Relaxed structures: Fm-3m Al(110) on R3m BaTiO3(11-20)

2 cells of Al(110) on 1 of BaTiO3(11-20), with [001] along [1-10-1]; the film is strained by +0.8% and +0.5% in the plane and −0.2% along its normal. The learned potential PET-MAD placed the film on the substrate, for up to three pairs of terminations. DFT then relaxed up to 6 Å on each side of the interface, with the rest of the substrate held and the rest of the film rigid, and the same atoms of each slab alone.

The strained slab of Fm-3m Al(110) alone (Al18), relaxed in r2SCAN+rVV10:
18
Lattice="4.0016 0 0 0.0153 5.6645 0 0 0 25.6" pbc="T T F"
Al 1.963 1.242 7.15
Al 1.97 4.075 7.15
Al 3.967 2.659 8.437
Al 3.975 5.491 8.437
Al 1.963 1.244 9.92
Al 1.97 4.076 9.92
Al 3.967 2.661 11.314
Al 3.975 5.493 11.314
Al 1.963 1.247 12.794
Al 1.97 4.079 12.794
Al 3.966 2.66 14.226
Al 3.973 5.492 14.226
Al 1.962 1.242 15.589
Al 1.97 4.074 15.589
Al 3.967 2.651 17.056
Al 3.974 5.483 17.056
Al 1.962 1.233 18.357
Al 1.97 4.065 18.357
